Relaxed crystal structures

WMo2N3 (P-62m), relaxed in r2SCAN:
{"group": "P-62m", "cell": {"a": 4.953, "c": 2.857}, "sites": [["W", "1a", 0, 0, 0], ["Mo", "2c", "1/3", "2/3", 0], ["N", "3g", 0.3267, 0, 0.5]]}

WMo2N3 (P63mc), relaxed in r2SCAN:
{"group": "P6_3mc", "cell": {"a": 5.731, "c": 17.006}, "sites": [["W", "2a", 0, 0, 0], ["W", "6c", 0.487, 0.513, -0.0013], ["Mo", "2a", 0, 0, 0.1676], ["Mo", "6c", 0.5136, 0.4864, 0.1656], ["Mo", "2a", 0, 0, 0.3331], ["Mo", "6c", 0.4858, 0.5142, 0.3313], ["N", "2b", "1/3", "2/3", 0.0903], ["N", "6c", 0.8323, 0.1677, 0.0782], ["N", "2b", "2/3", "1/3", 0.2572], ["N", "6c", 0.1664, 0.8336, 0.2463], ["N", "2b", "1/3", "2/3", 0.4246], ["N", "6c", 0.8344, 0.1656, 0.4138]]}

WMo2N3 (P-31m), relaxed in r2SCAN:
{"group": "P-31m", "cell": {"a": 4.936, "c": 18.836}, "sites": [["Mo", "2c", "1/3", "2/3", 0], ["N", "6k", 0.6587, 0, 0.0777], ["Mo", "6k", 0.3273, 0, 0.1463], ["N", "6k", 0.6592, 0, 0.2148], ["Mo", "4h", "1/3", "2/3", 0.2927], ["N", "6k", 0.3365, 0, 0.3683], ["W", "6k", 0.6708, 0, 0.4369]]}

WMo2N3 (C2/m), relaxed in r2SCAN:
{"group": "C2/m", "cell": {"a": 4.882, "b": 8.464, "c": 19.125, "beta": 94.9}, "sites": [["Mo", "4g", 0, 0.3333, 0], ["N", "4i", 0.3591, 0, 0.0763], ["N", "8j", 0.3589, 0.3332, 0.0763], ["Mo", "4i", 0.0487, 0, 0.1456], ["Mo", "8j", 0.0488, 0.3333, 0.1457], ["N", "4i", 0.4058, 0, 0.215], ["N", "8j", 0.4052, 0.3331, 0.215], ["Mo", "8j", 0.0978, 0.3334, 0.2917], ["N", "4i", 0.7883, 0, 0.3672], ["N", "8j", 0.7905, 0.3326, 0.3676], ["W", "4i", 0.1451, 0, 0.4339], ["W", "8j", 0.1476, 0.3336, 0.4383]]}

WMo2N3 (Cm), relaxed in r2SCAN:
{"group": "Cm", "cell": {"a": 4.889, "b": 8.474, "c": 19.097, "beta": 94.94}, "sites": [["Mo", "4b", 0, 0.3333, 0], ["N", "2a", 0.3589, 0, 0.0772], ["N", "4b", 0.3595, 0.3335, 0.0772], ["W", "2a", 0.0492, 0, 0.1465], ["W", "4b", 0.0493, 0.3333, 0.1467], ["N", "2a", 0.4058, 0, 0.216], ["N", "4b", 0.4062, 0.3335, 0.2159], ["Mo", "4b", 0.099, 0.3335, 0.2939], ["N", "2a", 0.7915, 0, 0.3681], ["N", "4b", 0.7907, 0.3336, 0.3689], ["W", "2a", 0.1455, 0, 0.4344], ["Mo", "4b", 0.1491, 0.334, 0.4394], ["N", "2a", 0.6433, 0, 0.9237], ["N", "4b", 0.6397, 0.3345, 0.9237], ["W", "2a", 0.9511, 0, 0.8544], ["Mo", "4b", 0.951, 0.3333, 0.8542], ["N", "2a", 0.5966, 0, 0.785], ["N", "4b", 0.5932, 0.3345, 0.7851], ["Mo", "4b", 0.9017, 0.3335, 0.7079], ["N", "2a", 0.2091, 0, 0.6336], ["N", "4b", 0.2099, 0.3336, 0.6329], ["W", "2a", 0.8551, 0, 0.5674], ["Mo", "4b", 0.8515, 0.334, 0.5624]]}

WMo2N3 (Amm2), relaxed in r2SCAN:
{"group": "Amm2", "cell": {"a": 37.972, "b": 8.559, "c": 4.847}, "sites": [["W", "2a", 0, 0, 0], ["W", "4d", 0, 0.3336, -0.0001], ["N", "4c", 0.0348, 0, 0.3335], ["N", "8f", 0.0347, 0.3334, 0.3344], ["Mo", "8f", 0.0736, 0.3325, -0.0008], ["N", "4c", 0.1118, 0, 0.664], ["N", "8f", 0.1119, 0.3328, 0.6643], ["Mo", "4c", 0.1466, 0, -0.0018], ["Mo", "8f", 0.1467, 0.3336, -0.0017], ["N", "4c", 0.1815, 0, 0.6642], ["N", "8f", 0.1814, 0.3329, 0.6642], ["Mo", "8f", 0.2198, 0.3325, -0.0009], ["N", "4c", 0.258, 0, 0.3343], ["N", "8f", 0.2581, 0.3329, 0.3341], ["Mo", "4c", 0.2928, 0, 0.0001], ["Mo", "8f", 0.2929, 0.3336, 0.0001], ["N", "4c", 0.3277, 0, 0.334], ["N", "8f", 0.3276, 0.3329, 0.3342], ["Mo", "8f", 0.3661, 0.3325, -0.0007], ["N", "4c", 0.404, 0, 0.663], ["N", "8f", 0.404, 0.3323, 0.6643], ["W", "4c", 0.437, 0, -0.003], ["W", "8f", 0.4399, 0.3335, -0.0028], ["W", "2b", 0.5, 0, 0.5121], ["W", "4e", 0.5, 0.3353, 0.5126]]}

WMo2N3 (P63/mcm), relaxed in r2SCAN:
{"group": "P6_3/mcm", "cell": {"a": 4.931, "c": 11.447}, "sites": [["Mo", "4d", "1/3", "2/3", 0], ["Mo", "2b", 0, 0, 0], ["Mo", "2a", 0, 0, 0.25], ["W", "4c", "1/3", "2/3", 0.25], ["N", "12k", 0.3365, 0, 0.1315]]}

WMo2N3 (P3m1), relaxed in r2SCAN:
{"group": "P3m1", "cell": {"a": 5.687, "c": 8.625}, "sites": [["W", "1a", 0, 0, 0], ["W", "3d", 0.5001, 0.4999, 0.0002], ["N", "1b", "1/3", "2/3", 0.158], ["N", "3d", 0.8332, 0.1668, 0.1543], ["Mo", "1a", 0, 0, 0.337], ["Mo", "3d", 0.5064, 0.4936, 0.337], ["N", "1c", "2/3", "1/3", 0.5092], ["N", "3d", 0.1671, 0.8329, 0.4974], ["Mo", "1a", 0, 0, 0.663], ["Mo", "3d", 0.4923, 0.5077, 0.6635], ["N", "1b", "1/3", "2/3", 0.8473], ["N", "3d", 0.8333, 0.1667, 0.8443]]}

TaMo2N3 (C2/m), relaxed in r2SCAN:
{"group": "C2/m", "cell": {"a": 5.017, "b": 8.694, "c": 18.872, "beta": 95.22}, "sites": [["Mo", "4g", 0, 0.3358, 0], ["N", "4i", 0.3658, 0, 0.0744], ["N", "8j", 0.3521, 0.3286, 0.0744], ["Ta", "4i", 0.0477, 0, 0.1471], ["Ta", "8j", 0.0476, 0.3331, 0.1469], ["N", "4i", 0.4143, 0, 0.2197], ["N", "8j", 0.4019, 0.3293, 0.2196], ["Mo", "8j", 0.0982, 0.3335, 0.2938], ["N", "4i", 0.7861, 0, 0.369], ["N", "8j", 0.7937, 0.3309, 0.3696], ["Mo", "4i", 0.1457, 0, 0.4331], ["Mo", "8j", 0.1496, 0.334, 0.439]]}

WMo2N3 (Cm), relaxed in r2SCAN:
{"group": "Cm", "cell": {"a": 7.102, "b": 8.778, "c": 4.261, "beta": 101.43}, "sites": [["W", "4b", 0, 0.1671, 0], ["Mo", "2a", 0.1572, 0, 0.5507], ["Mo", "2a", 0.5006, 0, 0.9992], ["Mo", "4b", 0.1554, 0.333, 0.5492], ["N", "2a", 0.2084, 0, 0.0704], ["N", "2a", 0.8816, 0, 0.6609], ["N", "4b", 0.2107, 0.3321, 0.0719], ["N", "4b", 0.3813, 0.168, 0.6574]]}
